Relaxed structures: P63/mmc BN(0001) on I41/a SrAu2O4(110)

8 cells of BN(0001) on 1 of SrAu2O4(110), with [5-1-40] along [1-11]; the film is strained by +1.9% and +0.8% in the plane and +0.6% along its normal. The learned potential PET-MAD placed the film on the substrate, for up to three pairs of terminations. DFT then relaxed up to 6 Å on each side of the interface, with the rest of the substrate held and the rest of the film rigid, and the same atoms of each slab alone.

The interface (18 Au, 48 B, 48 N, 36 O and 9 Sr atoms), relaxed in r2SCAN+rVV10:
159
Lattice="6.7145 0 0 -1.0345 6.6343 0 0 0 51.2" pbc="T T F"
Au 0.878 2.784 6.588
O 2.273 1.51 6.908
O 5.891 2.565 7.333
Sr 5.562 6.555 7.738
O 4.19 0.117 7.969
O 4.472 4.502 8.39
Au 3.2 1.682 8.662
Au 2.604 4.982 8.697
O 0.694 5.542 9.174
O 2.1 3.187 9.429
Sr 6.158 3.355 9.744
O -0.01 0.774 10.097
O 4.2 1.76 10.399
Au 1.671 0.002 10.858
Au 5.03 0.007 10.899
O 4.813 4.882 11.419
O 2.309 5.877 11.672
Sr 2.825 3.318 11.919
O 0.241 3.437 12.261
O 1.606 1.11 12.55
Au -0.259 1.659 13.058
Au -0.776 4.976 13.058
O 4.591 2.207 13.566
O 4.922 6.515 13.854
Sr 3.357 0 14.149
O 2.841 4.085 14.445
O 0.332 5.075 14.733
Au 1.161 3.317 15.241
Au 4.519 3.317 15.241
O 1.991 1.559 15.749
O 6.196 2.55 16.037
Sr 0 0 16.333
O 4.116 0.119 16.628
O 4.446 4.427 16.917
Au 3.099 1.659 17.424
Au 2.581 4.976 17.424
O 0.716 5.524 17.932
O 2.082 3.198 18.221
Sr -0.517 3.317 18.516
O 0.001 0.768 18.812
O 4.207 1.758 19.1
Au 1.679 0 19.608
Au 5.036 0 19.608
O 4.831 4.876 20.116
O 2.322 5.867 20.404
Sr 2.841 3.322 20.721
O 0.238 3.465 21.025
O 1.572 1.126 21.257
Au 6.423 1.687 21.782
Au 5.914 4.994 21.806
O 4.579 2.28 22.331
O 4.875 6.535 22.549
Sr 2.288 6.615 22.847
O 2.832 4.132 23.249
O 0.279 5.125 23.526
Au 1.105 3.355 23.939
O 1.774 1.472 24.147
Au 4.527 3.337 24.059
O 6.193 2.522 24.71
Sr 5.377 6.632 24.988
O 4.012 0.416 25.24
Au 2.793 1.889 25.751
O 4.442 4.384 25.802
B 4.539 3.976 27.239
N 3.561 2.734 27.602
N 5.988 3.615 27.71
B -0.269 2.265 27.895
B 2.128 3.078 27.892
N 1.651 4.444 27.921
B 0.201 4.701 27.86
N 4.026 5.289 27.928
N -0.294 6.102 27.904
B 1.69 0.561 28.047
N 5.52 1.131 27.979
B 4.088 1.38 27.955
N 1.184 1.962 27.989
B 2.611 5.556 27.993
B 4.962 6.37 28
N 3.126 0.293 28.148
B 3.12 0.366 31.198
N 1.679 0.646 31.201
B 5.51 1.196 31.195
N 4.069 1.475 31.198
B 1.181 2.026 31.2
N -0.259 2.306 31.197
B 3.572 2.855 31.202
N 2.131 3.133 31.192
B 5.957 3.686 31.194
N 4.519 3.962 31.202
B 1.634 4.514 31.198
N 0.194 4.792 31.195
B 4.022 5.342 31.195
N 2.582 5.621 31.207
B -0.303 6.172 31.202
N 4.972 6.451 31.199
N 3.107 0.358 34.456
B 1.667 0.637 34.456
N 5.495 1.187 34.456
B 4.055 1.466 34.456
N 1.169 2.017 34.456
B -0.271 2.295 34.456
N 3.558 2.846 34.456
B 2.118 3.124 34.456
N 5.947 3.675 34.456
B 4.506 3.954 34.456
N 1.621 4.505 34.456
B 0.181 4.783 34.456
N 4.01 5.334 34.456
B 2.569 5.612 34.456
N -0.316 6.163 34.456
B 4.958 6.442 34.456
B 3.107 0.359 37.71
N 1.667 0.638 37.71
B 5.495 1.189 37.71
N 4.055 1.467 37.71
B 1.169 2.018 37.71
N -0.271 2.296 37.71
B 3.558 2.847 37.71
N 2.118 3.126 37.71
B 5.947 3.677 37.71
N 4.506 3.955 37.71
B 1.621 4.506 37.71
N 0.181 4.784 37.71
B 4.009 5.335 37.71
N 2.569 5.614 37.71
B -0.317 6.164 37.71
N 4.958 6.443 37.71
N 3.113 0.357 41.095
B 1.673 0.635 41.095
N 5.502 1.186 41.095
B 4.061 1.465 41.095
N 1.176 2.016 41.095
B -0.265 2.294 41.095
N 3.564 2.845 41.095
B 2.124 3.123 41.095
N 5.953 3.674 41.095
B 4.513 3.953 41.095
N 1.627 4.503 41.095
B 0.187 4.782 41.095
N 4.016 5.333 41.095
B 2.575 5.611 41.095
N -0.31 6.162 41.095
B 4.964 6.441 41.095
B 3.111 0.352 44.451
N 1.671 0.63 44.451
B 5.5 1.181 44.451
N 4.06 1.46 44.451
B 1.174 2.01 44.451
N -0.266 2.289 44.451
B 3.562 2.839 44.451
N 2.122 3.118 44.451
B 5.951 3.669 44.451
N 4.511 3.947 44.451
B 1.625 4.498 44.451
N 0.185 4.777 44.451
B 4.014 5.327 44.451
N 2.574 5.606 44.451
B -0.312 6.157 44.451
N 4.962 6.435 44.451

The slab of I41/a SrAu2O4(110) alone (18 Au, 36 O and 9 Sr atoms), relaxed in r2SCAN+rVV10:
63
Lattice="6.7145 0 0 -1.0345 6.6343 0 0 0 33.6" pbc="T T F"
Au 0.878 2.784 7.179
O 2.273 1.51 7.499
O 5.891 2.565 7.924
Sr 5.562 6.555 8.329
O 4.19 0.117 8.56
O 4.472 4.502 8.981
Au 3.2 1.682 9.253
Au 2.604 4.982 9.288
O 0.694 5.542 9.765
O 2.1 3.187 10.02
Sr 6.158 3.355 10.335
O -0.01 0.774 10.688
O 4.2 1.76 10.989
Au 1.671 0.002 11.449
Au 5.03 0.007 11.49
O 4.813 4.882 12.01
O 2.309 5.877 12.263
Sr 2.825 3.318 12.51
O 0.241 3.437 12.852
O 1.606 1.11 13.141
Au -0.259 1.659 13.649
Au -0.776 4.976 13.649
O 4.591 2.207 14.156
O 4.922 6.515 14.445
Sr 3.357 0 14.74
O 2.841 4.085 15.036
O 0.332 5.075 15.324
Au 1.161 3.317 15.832
Au 4.519 3.317 15.832
O 1.991 1.559 16.34
O 6.196 2.55 16.628
Sr 0 0 16.924
O 4.116 0.119 17.219
O 4.446 4.427 17.508
Au 3.099 1.659 18.016
Au 2.581 4.976 18.016
O 0.716 5.524 18.523
O 2.082 3.198 18.812
Sr -0.517 3.317 19.107
O 0.001 0.768 19.403
O 4.207 1.758 19.691
Au 1.679 0 20.199
Au 5.036 0 20.199
O 4.831 4.876 20.707
O 2.322 5.867 20.995
Sr 2.821 3.317 21.261
O 0.238 3.434 21.579
O 1.605 1.091 21.886
Au 6.45 1.652 22.34
Au 5.924 4.958 22.383
O 4.591 2.243 22.742
O 4.904 6.512 23.166
Sr 2.25 6.591 23.529
O 2.769 4.06 23.761
O 0.272 5.014 24.105
Au 4.499 3.319 24.447
Au 1.115 3.259 24.605
O 1.837 1.47 25.214
O 6.127 2.441 25.214
Sr 5.376 6.537 25.601
O 3.985 0.148 26.035
O 4.096 3.908 26.337
Au 3.41 1.973 26.411

The strained slab of P63/mmc BN(0001) alone (48 B and 48 N atoms), relaxed in r2SCAN+rVV10:
96
Lattice="6.7145 0 0 -1.0345 6.6343 0 0 0 30.24" pbc="T T F"
N 5.516 1.229 6.75
N 1.19 2.059 6.75
N 3.579 2.888 6.75
N 5.967 3.717 6.75
N 1.641 4.547 6.75
N 3.128 0.4 6.75
B 1.687 0.679 6.751
B 4.076 1.509 6.752
B -0.25 2.337 6.751
B 2.139 3.167 6.751
B 4.527 3.996 6.751
B 0.202 4.825 6.751
N 4.029 5.376 6.75
B 2.59 5.655 6.752
N -0.296 6.205 6.75
B 4.979 6.484 6.752
B 3.122 0.396 10.109
N 1.681 0.675 10.109
B 5.509 1.226 10.108
N 4.069 1.505 10.109
B 1.185 2.055 10.108
N -0.256 2.334 10.109
B 3.572 2.885 10.109
N 2.132 3.164 10.109
B 5.962 3.714 10.109
N 4.521 3.992 10.109
B 1.635 4.543 10.11
N 0.194 4.822 10.109
B 4.024 5.372 10.109
N 2.584 5.651 10.109
B -0.302 6.202 10.109
N 4.972 6.481 10.109
N 3.119 0.403 13.495
B 1.679 0.681 13.495
N 5.508 1.232 13.495
B 4.067 1.511 13.495
N 1.182 2.062 13.495
B -0.258 2.34 13.495
N 3.571 2.891 13.495
B 2.13 3.169 13.495
N 5.959 3.72 13.495
B 4.519 3.998 13.495
N 1.633 4.549 13.495
B 0.193 4.828 13.495
N 4.022 5.379 13.495
B 2.582 5.657 13.495
N -0.304 6.208 13.495
B 4.97 6.486 13.495
B 3.119 0.404 16.749
N 1.679 0.683 16.75
B 5.508 1.233 16.749
N 4.067 1.512 16.75
B 1.182 2.063 16.749
N -0.258 2.341 16.75
B 3.57 2.892 16.749
N 2.13 3.171 16.75
B 5.959 3.721 16.749
N 4.519 4 16.75
B 1.633 4.551 16.749
N 0.193 4.829 16.75
B 4.022 5.38 16.749
N 2.582 5.658 16.75
B -0.304 6.209 16.749
N 4.97 6.488 16.75
N 3.125 0.402 20.134
B 1.685 0.68 20.134
N 5.514 1.231 20.134
B 4.074 1.51 20.134
N 1.188 2.06 20.134
B -0.252 2.339 20.134
N 3.577 2.89 20.134
B 2.136 3.168 20.134
N 5.965 3.719 20.134
B 4.525 3.997 20.134
N 1.64 4.548 20.134
B 0.199 4.827 20.134
N 4.028 5.378 20.134
B 2.588 5.656 20.134
N -0.298 6.207 20.134
B 4.976 6.485 20.134
B 3.123 0.396 23.49
N 1.683 0.675 23.491
B 5.512 1.226 23.49
N 4.072 1.504 23.491
B 1.186 2.055 23.49
N -0.254 2.334 23.491
B 3.575 2.884 23.49
N 2.135 3.163 23.491
B 5.963 3.714 23.49
N 4.523 3.992 23.491
B 1.637 4.543 23.49
N 0.198 4.822 23.491
B 4.026 5.372 23.49
N 2.586 5.651 23.491
B -0.3 6.201 23.49
N 4.975 6.48 23.491
